Relaxed structures: F-43m GaAs(110) on Fm-3m NaBr(100)

3 cells of GaAs(110) on 4 of NaBr(100), with [001] along [001]; the film is strained by +4.3% and −1.7% in the plane and −1.0% along its normal. The learned potential PET-MAD placed the film on the substrate, for up to three pairs of terminations. DFT then relaxed up to 6 Å on each side of the interface, with the rest of the substrate held and the rest of the film rigid, and the same atoms of each slab alone.

The interface (36 As, 28 Br, 36 Ga and 28 Na atoms), relaxed in r2SCAN+rVV10:
128
Lattice="4.165 4.165 0 -8.3299 8.3299 0 0 0 57.6" pbc="T T F"
Br -2.081 6.242 7.242
Br 2.084 6.242 7.242
Br -6.246 10.407 7.242
Br -2.081 10.407 7.242
Na -4.162 4.162 7.372
Na 0.003 4.162 7.372
Na -8.327 8.327 7.372
Na -4.162 8.327 7.372
Na -2.074 2.085 10.233
Na -6.239 6.25 10.233
Na -2.074 6.25 10.233
Na -6.239 10.415 10.233
Br 0 4.162 10.27
Br -4.165 8.327 10.27
Br 0 8.327 10.27
Br -4.165 12.492 10.27
Na 0 0 13.203
Br -2.083 2.083 13.203
Br 2.083 2.083 13.203
Na -4.165 4.165 13.203
Na 0 4.165 13.203
Br -6.247 6.247 13.203
Br -2.083 6.247 13.203
Na -4.165 8.33 13.203
Br 0 0 16.148
Na -2.082 2.082 16.148
Na 2.083 2.083 16.148
Br -4.165 4.165 16.148
Br 0 4.165 16.148
Na -6.247 6.247 16.148
Na -2.083 6.247 16.148
Br -4.165 8.33 16.148
Na 0 0 19.093
Br -2.082 2.082 19.093
Br 2.083 2.083 19.093
Na -4.165 4.165 19.093
Na 0 4.165 19.093
Br -6.247 6.247 19.093
Br -2.083 6.247 19.093
Na -4.165 8.33 19.093
Br -4.133 4.132 22.04
Br 4.135 4.193 22.039
Na 2.083 6.244 21.988
Na -2.086 6.251 22.009
Br -4.162 8.33 22.02
Na -6.242 10.406 22.008
Br 0 4.163 22.131
Na -6.244 6.248 22.132
Br -2.082 6.246 24.825
Br -6.247 10.408 24.822
Na -4.159 4.172 24.993
Na -8.319 8.328 24.992
Br -6.239 6.252 25.107
Na -4.166 8.325 25.083
Na 0.002 4.163 25.373
Br -2.065 2.09 25.989
As 1.729 3.117 28.235
As -1.025 5.87 28.236
As -3.819 8.653 28.229
Ga 1.313 5.455 28.707
Ga -1.558 8.123 28.869
Ga -4.348 10.914 28.87
Ga 0.821 2.203 30.327
Ga -1.937 4.96 30.328
Ga -4.762 7.708 30.311
As -1.605 2.535 30.376
As -4.383 5.286 30.383
As -7.183 8.087 30.383
As -3.732 8.739 32.328
As 1.832 3.199 32.35
Ga 1.497 5.637 32.352
As -0.941 5.973 32.35
Ga -1.293 8.403 32.368
Ga -4.067 11.178 32.369
Ga 0.8 2.165 34.325
As -1.633 2.508 34.325
Ga -1.977 4.941 34.325
As -4.409 5.285 34.325
Ga -4.754 7.718 34.325
As -7.186 8.062 34.325
As 1.838 3.202 36.302
Ga 1.494 5.636 36.301
As -0.938 5.979 36.302
Ga -1.283 8.412 36.301
As -3.715 8.756 36.302
Ga -4.06 11.189 36.301
Ga 0.8 2.165 38.278
As -1.633 2.508 38.278
Ga -1.977 4.941 38.278
As -4.409 5.285 38.278
Ga -4.754 7.718 38.278
As -7.186 8.062 38.278
As 1.838 3.202 40.255
Ga 1.494 5.636 40.255
As -0.938 5.979 40.255
Ga -1.283 8.412 40.255
As -3.715 8.756 40.255
Ga -4.06 11.189 40.255
Ga 0.8 2.165 42.232
As -1.633 2.508 42.232
Ga -1.977 4.941 42.232
As -4.409 5.285 42.232
Ga -4.754 7.718 42.232
As -7.186 8.062 42.232
As 1.838 3.202 44.209
Ga 1.494 5.636 44.209
As -0.938 5.979 44.209
Ga -1.283 8.412 44.209
As -3.715 8.756 44.209
Ga -4.06 11.189 44.209
Ga 0.793 2.155 46.17
As -1.648 2.49 46.198
Ga -1.983 4.931 46.17
As -4.425 5.266 46.198
Ga -4.76 7.708 46.17
As -7.201 8.043 46.198
As 1.849 3.208 48.15
Ga 1.506 5.641 48.24
As -0.928 5.984 48.15
Ga -1.27 8.417 48.24
As -3.704 8.761 48.15
Ga -4.047 11.194 48.24
Ga 0.513 1.876 49.674
Ga -2.264 4.652 49.674
Ga -5.04 7.429 49.674
As -1.742 2.397 50.346
As -4.519 5.173 50.346
As -7.295 7.95 50.346

The strained slab of F-43m GaAs(110) alone (36 As and 36 Ga atoms), relaxed in r2SCAN+rVV10:
72
Lattice="4.165 4.165 0 -8.3299 8.3299 0 0 0 35.84" pbc="T T F"
As 1.73 3.093 6.842
As -1.048 5.869 6.842
As -3.824 8.645 6.841
Ga 1.207 5.348 7.514
Ga -1.569 8.125 7.513
Ga -4.346 10.901 7.514
Ga 0.813 2.171 8.947
Ga -1.964 4.948 8.947
Ga -4.74 7.724 8.947
As -1.621 2.514 9.038
As -4.398 5.291 9.038
As -7.175 8.068 9.038
As 1.823 3.185 10.99
Ga 1.487 5.626 11.018
As -0.953 5.962 10.99
Ga -1.289 8.403 11.018
As -3.73 8.738 10.99
Ga -4.066 11.18 11.018
Ga 0.799 2.166 12.978
As -1.633 2.509 12.979
Ga -1.977 4.943 12.978
As -4.409 5.286 12.979
Ga -4.754 7.719 12.978
As -7.186 8.063 12.979
As 1.838 3.203 14.955
Ga 1.494 5.637 14.955
As -0.939 5.98 14.955
Ga -1.283 8.413 14.955
As -3.715 8.757 14.955
Ga -4.06 11.19 14.955
Ga 0.799 2.166 16.932
As -1.633 2.509 16.932
Ga -1.977 4.943 16.932
As -4.409 5.286 16.932
Ga -4.754 7.719 16.932
As -7.186 8.063 16.932
As 1.838 3.203 18.909
Ga 1.494 5.637 18.909
As -0.939 5.98 18.909
Ga -1.283 8.413 18.909
As -3.715 8.757 18.909
Ga -4.06 11.19 18.909
Ga 0.799 2.166 20.886
As -1.633 2.509 20.886
Ga -1.977 4.943 20.886
As -4.409 5.286 20.886
Ga -4.754 7.719 20.886
As -7.186 8.063 20.886
As 1.838 3.203 22.863
Ga 1.494 5.637 22.862
As -0.939 5.98 22.863
Ga -1.283 8.413 22.862
As -3.715 8.757 22.863
Ga -4.06 11.19 22.862
Ga 0.793 2.156 24.823
Ga -1.983 4.933 24.823
Ga -4.76 7.709 24.823
As -1.648 2.491 24.851
As -4.425 5.268 24.851
As -7.201 8.044 24.851
As 1.849 3.209 26.804
As -0.928 5.985 26.804
As -3.704 8.762 26.804
Ga 1.506 5.642 26.894
Ga -1.27 8.418 26.894
Ga -4.047 11.195 26.894
Ga 0.513 1.877 28.327
Ga -2.264 4.654 28.327
Ga -5.04 7.43 28.327
As -1.742 2.398 28.999
As -4.519 5.174 28.999
As -7.295 7.951 28.999
